Relaxed structures from a DFT study of these cases:
- a 2-atom Sn cluster on bare TiN(100)
- a single Sn adatom on bare TiN(100)
- a 3-atom Sn cluster on bare TiN(100)
- a 4-atom Sn cluster on bare TiN(100)
- a 5-atom Sn cluster on bare TiN(100)
- a 6-atom Sn cluster on bare TiN(100)

They can include metastable forms and reference structures, such as a clean host or a free molecule. Learned potentials proposed many of the starting structures, and made any amorphous part.

A slab (N52Sn3Ti52), relaxed in r2SCAN+rVV10 with the first 52 atoms held:
107
Lattice="10.77 0 0 0 10.77 0 0 0 24.9" pbc="T T F"
N 0 0 2
Ti 2.071 0.414 2
N 4.142 0.828 2
Ti 6.214 1.243 2
N 8.285 1.657 2
Ti 10.356 2.071 2
N 1.657 2.485 2
Ti 3.728 2.9 2
N 5.799 3.314 2
Ti 7.87 3.728 2
N 9.942 4.142 2
Ti 1.243 4.556 2
N 3.314 4.971 2
Ti 5.385 5.385 2
N 7.456 5.799 2
Ti 9.527 6.214 2
N 0.828 6.628 2
Ti 2.9 7.042 2
N 4.971 7.456 2
Ti 7.042 7.87 2
N 9.113 8.285 2
Ti 0.414 8.699 2
N 2.485 9.113 2
Ti 4.556 9.527 2
N 6.628 9.942 2
Ti 8.699 10.356 2
Ti 0 0 4.112
N 2.071 0.414 4.112
Ti 4.142 0.828 4.112
N 6.214 1.243 4.112
Ti 8.285 1.657 4.112
N 10.356 2.071 4.112
Ti 1.657 2.485 4.112
N 3.728 2.9 4.112
Ti 5.799 3.314 4.112
N 7.87 3.728 4.112
Ti 9.942 4.142 4.112
N 1.243 4.556 4.112
Ti 3.314 4.971 4.112
N 5.385 5.385 4.112
Ti 7.456 5.799 4.112
N 9.527 6.214 4.112
Ti 0.828 6.628 4.112
N 2.9 7.042 4.112
Ti 4.971 7.456 4.112
N 7.042 7.87 4.112
Ti 9.113 8.285 4.112
N 0.414 8.699 4.112
Ti 2.485 9.113 4.112
N 4.556 9.527 4.112
Ti 6.628 9.942 4.112
N 8.699 10.356 4.112
Ti 2.079 0.418 6.243
Ti 6.207 1.243 6.245
Ti 10.359 2.066 6.223
Ti 3.729 2.901 6.215
Ti 7.869 3.719 6.223
N 9.941 4.139 6.237
Ti 1.241 4.553 6.213
N 3.314 4.973 6.236
Ti 5.386 5.394 6.23
N 7.456 5.797 6.236
Ti 9.522 6.207 6.208
N 0.827 6.625 6.232
Ti 2.907 7.046 6.222
N 4.969 7.46 6.248
Ti 7.032 7.871 6.219
N 9.114 8.281 6.234
Ti 0.422 8.698 6.218
Ti 8.697 10.358 6.221
N 4.144 0.832 6.275
N 8.284 1.654 6.253
N 1.658 2.485 6.254
N 5.8 3.315 6.257
N 2.486 9.116 6.262
Ti 4.554 9.529 6.256
N 6.627 9.942 6.26
N 0.004 10.767 6.251
Ti 9.935 4.144 8.236
Ti 3.306 4.978 8.235
Ti 7.468 5.803 8.236
Ti 0.821 6.602 8.228
Ti 9.133 8.264 8.229
N 2.071 0.408 8.313
N 6.218 1.241 8.312
Ti 8.338 1.67 8.277
Ti 1.638 2.544 8.278
N 3.72 2.932 8.334
Ti 5.789 3.386 8.282
Ti 4.981 7.398 8.268
Ti 2.417 9.042 8.291
Ti 6.72 9.899 8.288
Ti 10.717 10.748 8.272
Ti 4.127 0.918 8.354
N 10.347 2.079 8.377
N 7.881 3.74 8.366
N 1.237 4.56 8.395
N 5.387 5.39 8.415
N 9.527 6.204 8.381
N 2.887 7.036 8.384
N 7.056 7.862 8.381
N 0.402 8.668 8.363
N 4.556 9.533 8.367
N 8.72 10.338 8.375
Sn 1.995 0.443 10.534
Sn 6.272 1.306 10.531
Sn 4.557 9.544 10.616

A slab (N52Sn3Ti52), relaxed in RPBE with the first 52 atoms held:
107
Lattice="10.77 0 0 0 10.77 0 0 0 24.9" pbc="T T F"
N 0 0 2
Ti 2.071 0.414 2
N 4.142 0.828 2
Ti 6.214 1.243 2
N 8.285 1.657 2
Ti 10.356 2.071 2
N 1.657 2.485 2
Ti 3.728 2.9 2
N 5.799 3.314 2
Ti 7.87 3.728 2
N 9.942 4.142 2
Ti 1.243 4.556 2
N 3.314 4.971 2
Ti 5.385 5.385 2
N 7.456 5.799 2
Ti 9.527 6.214 2
N 0.828 6.628 2
Ti 2.9 7.042 2
N 4.971 7.456 2
Ti 7.042 7.87 2
N 9.113 8.285 2
Ti 0.414 8.699 2
N 2.485 9.113 2
Ti 4.556 9.527 2
N 6.628 9.942 2
Ti 8.699 10.356 2
Ti 0 0 4.112
N 2.071 0.414 4.112
Ti 4.142 0.828 4.112
N 6.214 1.243 4.112
Ti 8.285 1.657 4.112
N 10.356 2.071 4.112
Ti 1.657 2.485 4.112
N 3.728 2.9 4.112
Ti 5.799 3.314 4.112
N 7.87 3.728 4.112
Ti 9.942 4.142 4.112
N 1.243 4.556 4.112
Ti 3.314 4.971 4.112
N 5.385 5.385 4.112
Ti 7.456 5.799 4.112
N 9.527 6.214 4.112
Ti 0.828 6.628 4.112
N 2.9 7.042 4.112
Ti 4.971 7.456 4.112
N 7.042 7.87 4.112
Ti 9.113 8.285 4.112
N 0.414 8.699 4.112
Ti 2.485 9.113 4.112
N 4.556 9.527 4.112
Ti 6.628 9.942 4.112
N 8.699 10.356 4.112
Ti 2.051 0.41 6.271
N 4.139 0.828 6.278
Ti 6.224 1.236 6.268
N 8.287 1.657 6.306
Ti 10.354 2.054 6.289
N 1.653 2.482 6.292
Ti 3.72 2.899 6.269
N 5.798 3.316 6.276
Ti 7.881 3.723 6.269
N 9.941 4.137 6.293
Ti 1.232 4.546 6.279
N 3.31 4.971 6.276
Ti 5.384 5.392 6.263
N 7.456 5.803 6.278
Ti 9.528 6.209 6.283
N 0.827 6.629 6.281
Ti 2.896 7.045 6.27
N 4.97 7.46 6.28
Ti 7.045 7.885 6.281
N 9.113 8.286 6.293
Ti 0.407 8.717 6.27
N 2.485 9.114 6.284
Ti 4.563 9.529 6.281
N 6.633 9.945 6.294
Ti 8.713 10.365 6.289
N 0 10.768 6.305
Ti 4.149 0.83 8.3
Ti 1.691 2.483 8.337
Ti 5.78 3.322 8.297
Ti 3.308 4.977 8.301
Ti 7.448 5.798 8.303
Ti 0.834 6.624 8.305
Ti 4.969 7.459 8.308
Ti 9.122 8.247 8.338
Ti 2.488 9.117 8.321
N 2.092 0.418 8.421
N 6.195 1.259 8.447
Ti 8.236 1.695 8.392
N 10.36 2.063 8.414
N 7.846 3.741 8.447
Ti 9.936 4.175 8.365
N 0.421 8.677 8.422
Ti 6.601 9.941 8.365
N 8.708 10.353 8.415
N 3.728 2.904 8.483
N 1.25 4.563 8.461
N 5.379 5.391 8.472
N 9.525 6.213 8.5
N 2.899 7.039 8.476
N 7.034 7.863 8.462
N 4.553 9.529 8.49
Ti 0.015 10.752 8.517
Sn 10.181 2.254 10.874
Sn 8.465 10.456 10.878
Sn 0.546 10.406 11.55

A slab (N52Sn3Ti52), relaxed in PBEsol with the first 52 atoms held:
107
Lattice="10.77 0 0 0 10.77 0 0 0 24.9" pbc="T T F"
N 0 0 2
Ti 2.071 0.414 2
N 4.142 0.828 2
Ti 6.214 1.243 2
N 8.285 1.657 2
Ti 10.356 2.071 2
N 1.657 2.485 2
Ti 3.728 2.9 2
N 5.799 3.314 2
Ti 7.87 3.728 2
N 9.942 4.142 2
Ti 1.243 4.556 2
N 3.314 4.971 2
Ti 5.385 5.385 2
N 7.456 5.799 2
Ti 9.527 6.214 2
N 0.828 6.628 2
Ti 2.9 7.042 2
N 4.971 7.456 2
Ti 7.042 7.87 2
N 9.113 8.285 2
Ti 0.414 8.699 2
N 2.485 9.113 2
Ti 4.556 9.527 2
N 6.628 9.942 2
Ti 8.699 10.356 2
Ti 0 0 4.112
N 2.071 0.414 4.112
Ti 4.142 0.828 4.112
N 6.214 1.243 4.112
Ti 8.285 1.657 4.112
N 10.356 2.071 4.112
Ti 1.657 2.485 4.112
N 3.728 2.9 4.112
Ti 5.799 3.314 4.112
N 7.87 3.728 4.112
Ti 9.942 4.142 4.112
N 1.243 4.556 4.112
Ti 3.314 4.971 4.112
N 5.385 5.385 4.112
Ti 7.456 5.799 4.112
N 9.527 6.214 4.112
Ti 0.828 6.628 4.112
N 2.9 7.042 4.112
Ti 4.971 7.456 4.112
N 7.042 7.87 4.112
Ti 9.113 8.285 4.112
N 0.414 8.699 4.112
Ti 2.485 9.113 4.112
N 4.556 9.527 4.112
Ti 6.628 9.942 4.112
N 8.699 10.356 4.112
Ti 2.055 0.41 6.202
N 4.14 0.828 6.219
Ti 6.222 1.236 6.201
N 8.285 1.658 6.24
Ti 10.355 2.057 6.219
N 1.654 2.482 6.232
Ti 3.72 2.9 6.202
N 5.797 3.317 6.218
Ti 7.88 3.727 6.202
N 9.941 4.139 6.232
Ti 1.233 4.546 6.21
N 3.31 4.972 6.218
Ti 5.383 5.393 6.198
N 7.455 5.803 6.22
Ti 9.528 6.209 6.213
N 0.827 6.628 6.222
Ti 2.897 7.046 6.204
N 4.97 7.46 6.222
Ti 7.044 7.885 6.213
N 9.112 8.285 6.232
Ti 0.408 8.712 6.201
N 2.485 9.114 6.228
Ti 4.562 9.529 6.213
N 6.63 9.945 6.232
Ti 8.71 10.364 6.219
N 0.001 10.767 6.238
Ti 4.149 0.83 8.198
Ti 1.7 2.485 8.229
Ti 5.778 3.322 8.194
Ti 3.308 4.978 8.198
Ti 7.447 5.796 8.2
Ti 0.835 6.626 8.201
Ti 4.969 7.459 8.204
Ti 9.124 8.238 8.23
Ti 2.486 9.119 8.222
N 2.099 0.422 8.303
N 6.193 1.26 8.334
Ti 8.223 1.704 8.264
N 10.357 2.062 8.29
N 7.844 3.742 8.334
Ti 9.935 4.183 8.251
N 1.251 4.564 8.343
N 7.033 7.863 8.345
N 0.42 8.668 8.303
Ti 6.593 9.938 8.251
N 8.708 10.357 8.292
Ti 0.022 10.749 8.339
N 3.729 2.906 8.362
N 5.378 5.392 8.351
N 9.525 6.212 8.377
N 2.899 7.039 8.355
N 4.553 9.529 8.369
Sn 10.228 2.211 10.609
Sn 8.521 10.429 10.61
Sn 0.576 10.384 11.237

A slab (N52Sn4Ti52), relaxed in r2SCAN+rVV10 with the first 52 atoms held:
108
Lattice="10.77 0 0 0 10.77 0 0 0 24.9" pbc="T T F"
N 0 0 2
Ti 2.071 0.414 2
N 4.142 0.828 2
Ti 6.214 1.243 2
N 8.285 1.657 2
Ti 10.356 2.071 2
N 1.657 2.485 2
Ti 3.728 2.9 2
N 5.799 3.314 2
Ti 7.87 3.728 2
N 9.942 4.142 2
Ti 1.243 4.556 2
N 3.314 4.971 2
Ti 5.385 5.385 2
N 7.456 5.799 2
Ti 9.527 6.214 2
N 0.828 6.628 2
Ti 2.9 7.042 2
N 4.971 7.456 2
Ti 7.042 7.87 2
N 9.113 8.285 2
Ti 0.414 8.699 2
N 2.485 9.113 2
Ti 4.556 9.527 2
N 6.628 9.942 2
Ti 8.699 10.356 2
Ti 0 0 4.112
N 2.071 0.414 4.112
Ti 4.142 0.828 4.112
N 6.214 1.243 4.112
Ti 8.285 1.657 4.112
N 10.356 2.071 4.112
Ti 1.657 2.485 4.112
N 3.728 2.9 4.112
Ti 5.799 3.314 4.112
N 7.87 3.728 4.112
Ti 9.942 4.142 4.112
N 1.243 4.556 4.112
Ti 3.314 4.971 4.112
N 5.385 5.385 4.112
Ti 7.456 5.799 4.112
N 9.527 6.214 4.112
Ti 0.828 6.628 4.112
N 2.9 7.042 4.112
Ti 4.971 7.456 4.112
N 7.042 7.87 4.112
Ti 9.113 8.285 4.112
N 0.414 8.699 4.112
Ti 2.485 9.113 4.112
N 4.556 9.527 4.112
Ti 6.628 9.942 4.112
N 8.699 10.356 4.112
Ti 2.065 0.417 6.219
N 4.143 0.828 6.234
Ti 6.217 1.249 6.219
Ti 10.353 2.074 6.229
Ti 3.734 2.906 6.23
Ti 7.873 3.731 6.229
Ti 1.24 4.554 6.229
Ti 5.379 5.379 6.23
Ti 9.53 6.211 6.229
Ti 2.896 7.036 6.219
N 4.97 7.457 6.234
Ti 7.048 7.867 6.219
Ti 0.408 8.704 6.23
N 2.486 9.114 6.234
Ti 4.557 9.527 6.205
N 6.627 9.941 6.234
Ti 8.705 10.35 6.23
N -0.001 0.003 6.252
N 8.285 1.656 6.253
N 1.658 2.485 6.253
N 5.802 3.314 6.252
N 9.942 4.142 6.276
N 3.311 4.97 6.252
N 7.455 5.799 6.253
N 0.828 6.629 6.252
N 9.114 8.282 6.252
Ti 4.162 0.819 8.23
Ti 4.952 7.465 8.23
Ti 2.495 9.132 8.23
Ti 6.619 9.922 8.23
Ti 8.239 1.584 8.27
N 10.359 2.069 8.338
Ti 1.73 2.44 8.27
Ti 5.758 3.303 8.28
N 7.868 3.725 8.338
N 1.245 4.559 8.338
Ti 3.355 4.982 8.28
Ti 7.383 5.845 8.27
N 9.524 6.216 8.338
Ti 0.874 6.701 8.27
Ti 9.102 8.325 8.28
Ti 0.011 10.729 8.28
N 2.09 0.409 8.374
N 6.208 1.224 8.374
N 3.739 2.887 8.391
Ti 9.942 4.143 8.381
N 5.374 5.398 8.391
N 2.905 7.061 8.374
N 7.023 7.876 8.374
N 0.427 8.71 8.391
N 4.556 9.527 8.379
N 8.686 10.345 8.391
Sn 10.368 2.02 10.649
Sn 7.819 3.716 10.649
Sn 1.295 4.569 10.65
Sn 9.515 6.266 10.65

A slab (N52Sn4Ti52), relaxed in r2SCAN+rVV10 with the first 52 atoms held:
108
Lattice="10.77 0 0 0 10.77 0 0 0 24.9" pbc="T T F"
N 0 0 2
Ti 2.071 0.414 2
N 4.142 0.828 2
Ti 6.214 1.243 2
N 8.285 1.657 2
Ti 10.356 2.071 2
N 1.657 2.485 2
Ti 3.728 2.9 2
N 5.799 3.314 2
Ti 7.87 3.728 2
N 9.942 4.142 2
Ti 1.243 4.556 2
N 3.314 4.971 2
Ti 5.385 5.385 2
N 7.456 5.799 2
Ti 9.527 6.214 2
N 0.828 6.628 2
Ti 2.9 7.042 2
N 4.971 7.456 2
Ti 7.042 7.87 2
N 9.113 8.285 2
Ti 0.414 8.699 2
N 2.485 9.113 2
Ti 4.556 9.527 2
N 6.628 9.942 2
Ti 8.699 10.356 2
Ti 0 0 4.112
N 2.071 0.414 4.112
Ti 4.142 0.828 4.112
N 6.214 1.243 4.112
Ti 8.285 1.657 4.112
N 10.356 2.071 4.112
Ti 1.657 2.485 4.112
N 3.728 2.9 4.112
Ti 5.799 3.314 4.112
N 7.87 3.728 4.112
Ti 9.942 4.142 4.112
N 1.243 4.556 4.112
Ti 3.314 4.971 4.112
N 5.385 5.385 4.112
Ti 7.456 5.799 4.112
N 9.527 6.214 4.112
Ti 0.828 6.628 4.112
N 2.9 7.042 4.112
Ti 4.971 7.456 4.112
N 7.042 7.87 4.112
Ti 9.113 8.285 4.112
N 0.414 8.699 4.112
Ti 2.485 9.113 4.112
N 4.556 9.527 4.112
Ti 6.628 9.942 4.112
N 8.699 10.356 4.112
N 10.769 0.001 6.234
Ti 2.077 0.411 6.219
Ti 6.208 1.249 6.231
N 8.285 1.658 6.234
Ti 10.356 2.071 6.206
N 1.656 2.484 6.234
Ti 3.734 2.893 6.231
Ti 7.865 3.731 6.219
N 9.943 4.142 6.234
Ti 1.246 4.562 6.219
Ti 5.383 5.386 6.231
Ti 9.534 6.219 6.231
Ti 2.901 7.044 6.231
Ti 7.041 7.868 6.231
Ti 0.408 8.693 6.231
Ti 4.559 9.526 6.231
Ti 8.696 10.35 6.219
N 4.143 0.826 6.252
N 5.799 3.316 6.252
N 3.314 4.969 6.253
N 7.458 5.799 6.253
N 0.831 6.628 6.252
N 4.971 7.456 6.279
N 9.111 8.284 6.252
N 2.484 9.113 6.253
N 6.628 9.943 6.253
Ti 10.749 0.01 8.232
Ti 8.295 1.678 8.232
Ti 1.647 2.464 8.232
Ti 9.963 4.132 8.232
Ti 4.131 0.871 8.282
Ti 5.811 3.271 8.282
Ti 3.266 4.893 8.271
N 5.388 5.383 8.34
Ti 7.534 5.751 8.271
Ti 0.786 6.616 8.282
N 2.898 7.039 8.34
N 7.044 7.873 8.34
Ti 9.156 8.296 8.282
Ti 2.408 9.161 8.271
N 4.554 9.529 8.34
Ti 6.676 10.019 8.271
N 2.052 0.419 8.376
N 6.226 1.254 8.394
N 10.356 2.071 8.381
N 3.715 2.889 8.394
N 7.889 3.723 8.376
N 1.238 4.538 8.376
N 9.538 6.201 8.394
Ti 4.971 7.456 8.379
N 0.403 8.712 8.394
N 8.704 10.375 8.376
Sn 5.399 5.329 10.643
Sn 2.844 7.028 10.643
Sn 7.098 7.884 10.643
Sn 4.543 9.583 10.643

A slab (N52Sn4Ti52), relaxed in r2SCAN+rVV10 with the first 52 atoms held:
108
Lattice="10.77 0 0 0 10.77 0 0 0 24.9" pbc="T T F"
N 0 0 2
Ti 2.071 0.414 2
N 4.142 0.828 2
Ti 6.214 1.243 2
N 8.285 1.657 2
Ti 10.356 2.071 2
N 1.657 2.485 2
Ti 3.728 2.9 2
N 5.799 3.314 2
Ti 7.87 3.728 2
N 9.942 4.142 2
Ti 1.243 4.556 2
N 3.314 4.971 2
Ti 5.385 5.385 2
N 7.456 5.799 2
Ti 9.527 6.214 2
N 0.828 6.628 2
Ti 2.9 7.042 2
N 4.971 7.456 2
Ti 7.042 7.87 2
N 9.113 8.285 2
Ti 0.414 8.699 2
N 2.485 9.113 2
Ti 4.556 9.527 2
N 6.628 9.942 2
Ti 8.699 10.356 2
Ti 0 0 4.112
N 2.071 0.414 4.112
Ti 4.142 0.828 4.112
N 6.214 1.243 4.112
Ti 8.285 1.657 4.112
N 10.356 2.071 4.112
Ti 1.657 2.485 4.112
N 3.728 2.9 4.112
Ti 5.799 3.314 4.112
N 7.87 3.728 4.112
Ti 9.942 4.142 4.112
N 1.243 4.556 4.112
Ti 3.314 4.971 4.112
N 5.385 5.385 4.112
Ti 7.456 5.799 4.112
N 9.527 6.214 4.112
Ti 0.828 6.628 4.112
N 2.9 7.042 4.112
Ti 4.971 7.456 4.112
N 7.042 7.87 4.112
Ti 9.113 8.285 4.112
N 0.414 8.699 4.112
Ti 2.485 9.113 4.112
N 4.556 9.527 4.112
Ti 6.628 9.942 4.112
N 8.699 10.356 4.112
Ti 2.063 0.413 6.227
N 4.143 0.829 6.243
Ti 6.221 1.231 6.229
Ti 10.356 2.058 6.231
N 1.656 2.485 6.245
Ti 3.729 2.9 6.229
N 5.802 3.313 6.242
Ti 7.875 3.731 6.225
N 9.94 4.144 6.249
Ti 1.237 4.555 6.227
N 3.313 4.971 6.242
Ti 5.391 5.389 6.231
Ti 2.89 7.042 6.227
N 4.968 7.457 6.245
Ti 7.049 7.886 6.22
N 9.112 8.287 6.244
Ti 0.401 8.71 6.219
N 2.487 9.114 6.245
Ti 4.568 9.531 6.223
N 10.768 0.001 6.26
N 8.287 1.654 6.251
N 7.458 5.803 6.253
Ti 9.522 6.238 6.251
N 0.824 6.629 6.251
N 6.63 9.944 6.259
Ti 8.702 10.341 6.25
Ti 4.146 0.827 8.242
Ti 1.656 2.483 8.244
Ti 5.805 3.317 8.239
Ti 3.315 4.975 8.24
Ti 2.489 9.114 8.248
Ti 8.288 1.641 8.257
Ti 9.939 4.136 8.255
Ti 7.445 5.812 8.274
Ti 0.834 6.639 8.272
Ti 4.962 7.458 8.25
N 7.024 7.848 8.26
Ti 9.105 8.33 8.344
N 0.438 8.685 8.258
Ti 6.614 9.926 8.346
N 8.693 10.385 8.334
Ti 0.019 10.763 8.347
N 2.084 0.42 8.374
N 6.209 1.25 8.383
N 10.36 2.077 8.387
N 3.73 2.901 8.386
N 7.869 3.727 8.376
N 1.246 4.553 8.378
N 5.381 5.385 8.393
N 9.529 6.206 8.366
N 2.898 7.042 8.391
N 4.547 9.529 8.372
Sn 9.408 6.788 10.943
Sn 7.366 8.934 11.097
Sn 10.48 9.547 11.098
Sn 8.776 9.987 13.281

A slab (N52Sn4Ti52), relaxed in r2SCAN+rVV10 with the first 52 atoms held:
108
Lattice="10.77 0 0 0 10.77 0 0 0 24.9" pbc="T T F"
N 0 0 2
Ti 2.071 0.414 2
N 4.142 0.828 2
Ti 6.214 1.243 2
N 8.285 1.657 2
Ti 10.356 2.071 2
N 1.657 2.485 2
Ti 3.728 2.9 2
N 5.799 3.314 2
Ti 7.87 3.728 2
N 9.942 4.142 2
Ti 1.243 4.556 2
N 3.314 4.971 2
Ti 5.385 5.385 2
N 7.456 5.799 2
Ti 9.527 6.214 2
N 0.828 6.628 2
Ti 2.9 7.042 2
N 4.971 7.456 2
Ti 7.042 7.87 2
N 9.113 8.285 2
Ti 0.414 8.699 2
N 2.485 9.113 2
Ti 4.556 9.527 2
N 6.628 9.942 2
Ti 8.699 10.356 2
Ti 0 0 4.112
N 2.071 0.414 4.112
Ti 4.142 0.828 4.112
N 6.214 1.243 4.112
Ti 8.285 1.657 4.112
N 10.356 2.071 4.112
Ti 1.657 2.485 4.112
N 3.728 2.9 4.112
Ti 5.799 3.314 4.112
N 7.87 3.728 4.112
Ti 9.942 4.142 4.112
N 1.243 4.556 4.112
Ti 3.314 4.971 4.112
N 5.385 5.385 4.112
Ti 7.456 5.799 4.112
N 9.527 6.214 4.112
Ti 0.828 6.628 4.112
N 2.9 7.042 4.112
Ti 4.971 7.456 4.112
N 7.042 7.87 4.112
Ti 9.113 8.285 4.112
N 0.414 8.699 4.112
Ti 2.485 9.113 4.112
N 4.556 9.527 4.112
Ti 6.628 9.942 4.112
N 8.699 10.356 4.112
Ti 2.073 0.409 6.226
N 4.143 0.827 6.244
Ti 6.215 1.234 6.226
N 8.284 1.658 6.245
Ti 10.356 2.062 6.227
N 1.656 2.485 6.242
Ti 3.727 2.901 6.229
N 5.799 3.315 6.243
Ti 7.867 3.74 6.222
N 9.941 4.141 6.245
Ti 1.239 4.561 6.231
N 3.315 4.974 6.242
Ti 5.396 5.393 6.229
Ti 9.511 6.223 6.222
Ti 2.899 7.045 6.225
N 9.112 8.284 6.248
Ti 0.389 8.693 6.247
N 2.484 9.111 6.248
Ti 4.572 9.527 6.229
Ti 8.688 10.34 6.221
N 7.454 5.802 6.257
N 0.825 6.629 6.252
N 4.974 7.459 6.252
Ti 7.059 7.874 6.254
N 6.628 9.94 6.258
N 10.768 10.765 6.251
Ti 4.143 0.827 8.243
Ti 8.285 1.661 8.246
Ti 1.652 2.485 8.241
Ti 5.799 3.314 8.241
Ti 9.941 4.137 8.249
Ti 3.31 4.977 8.239
Ti 2.488 9.11 8.25
Ti 7.466 5.778 8.344
N 9.549 6.196 8.268
Ti 0.816 6.625 8.268
Ti 4.987 7.461 8.259
N 7.014 7.865 8.338
Ti 6.63 9.966 8.345
N 8.713 10.379 8.267
Ti 10.761 10.767 8.267
N 2.074 0.416 8.38
N 6.207 1.256 8.372
N 10.355 2.069 8.39
N 3.725 2.901 8.387
N 7.869 3.717 8.37
N 1.242 4.553 8.392
N 5.377 5.379 8.381
N 2.899 7.041 8.379
Ti 9.072 8.275 8.358
N 0.426 8.701 8.365
N 4.549 9.532 8.382
Sn 8.332 6.501 11.105
Sn 10.428 8.541 11.09
Sn 7.717 9.633 11.104
Sn 7.175 7.9 13.233

A slab (N52Sn4Ti52), relaxed in RPBE with the first 52 atoms held:
108
Lattice="10.77 0 0 0 10.77 0 0 0 24.9" pbc="T T F"
N 0 0 2
Ti 2.071 0.414 2
N 4.142 0.828 2
Ti 6.214 1.243 2
N 8.285 1.657 2
Ti 10.356 2.071 2
N 1.657 2.485 2
Ti 3.728 2.9 2
N 5.799 3.314 2
Ti 7.87 3.728 2
N 9.942 4.142 2
Ti 1.243 4.556 2
N 3.314 4.971 2
Ti 5.385 5.385 2
N 7.456 5.799 2
Ti 9.527 6.214 2
N 0.828 6.628 2
Ti 2.9 7.042 2
N 4.971 7.456 2
Ti 7.042 7.87 2
N 9.113 8.285 2
Ti 0.414 8.699 2
N 2.485 9.113 2
Ti 4.556 9.527 2
N 6.628 9.942 2
Ti 8.699 10.356 2
Ti 0 0 4.112
N 2.071 0.414 4.112
Ti 4.142 0.828 4.112
N 6.214 1.243 4.112
Ti 8.285 1.657 4.112
N 10.356 2.071 4.112
Ti 1.657 2.485 4.112
N 3.728 2.9 4.112
Ti 5.799 3.314 4.112
N 7.87 3.728 4.112
Ti 9.942 4.142 4.112
N 1.243 4.556 4.112
Ti 3.314 4.971 4.112
N 5.385 5.385 4.112
Ti 7.456 5.799 4.112
N 9.527 6.214 4.112
Ti 0.828 6.628 4.112
N 2.9 7.042 4.112
Ti 4.971 7.456 4.112
N 7.042 7.87 4.112
Ti 9.113 8.285 4.112
N 0.414 8.699 4.112
Ti 2.485 9.113 4.112
N 4.556 9.527 4.112
Ti 6.628 9.942 4.112
N 8.699 10.356 4.112
N 10.769 0.004 6.293
Ti 2.064 0.419 6.269
N 4.142 0.829 6.274
Ti 6.218 1.25 6.269
N 8.285 1.657 6.296
Ti 10.352 2.079 6.271
N 1.657 2.486 6.296
Ti 3.731 2.906 6.281
N 5.803 3.315 6.293
Ti 7.878 3.732 6.271
N 9.942 4.142 6.316
Ti 1.235 4.553 6.271
N 3.31 4.97 6.293
Ti 5.382 5.379 6.281
N 7.456 5.798 6.296
Ti 9.531 6.206 6.271
N 0.828 6.628 6.296
Ti 2.895 7.035 6.269
N 4.971 7.456 6.274
Ti 7.049 7.866 6.269
N 9.114 8.281 6.293
Ti 0.408 8.702 6.281
N 2.485 9.113 6.274
Ti 4.556 9.527 6.253
N 6.628 9.941 6.274
Ti 8.705 10.353 6.281
Ti 4.155 0.823 8.298
Ti 8.255 1.61 8.348
Ti 1.704 2.456 8.348
Ti 7.41 5.829 8.348
Ti 0.858 6.674 8.348
Ti 4.958 7.462 8.298
Ti 2.491 9.125 8.298
Ti 6.622 9.929 8.298
N 10.358 2.065 8.416
Ti 5.769 3.306 8.351
N 7.864 3.725 8.417
N 1.248 4.559 8.416
Ti 3.344 4.979 8.352
N 9.524 6.219 8.416
Ti 9.105 8.315 8.352
Ti 0.008 10.74 8.351
N 2.087 0.407 8.464
N 6.207 1.227 8.464
N 3.738 2.889 8.482
Ti 9.942 4.143 8.505
N 5.375 5.396 8.482
N 2.906 7.058 8.464
N 7.026 7.877 8.464
N 0.425 8.709 8.482
N 4.557 9.527 8.468
N 8.688 10.346 8.482
Sn 10.372 2.02 10.879
Sn 7.821 3.716 10.878
Sn 1.298 4.571 10.879
Sn 9.518 6.267 10.879
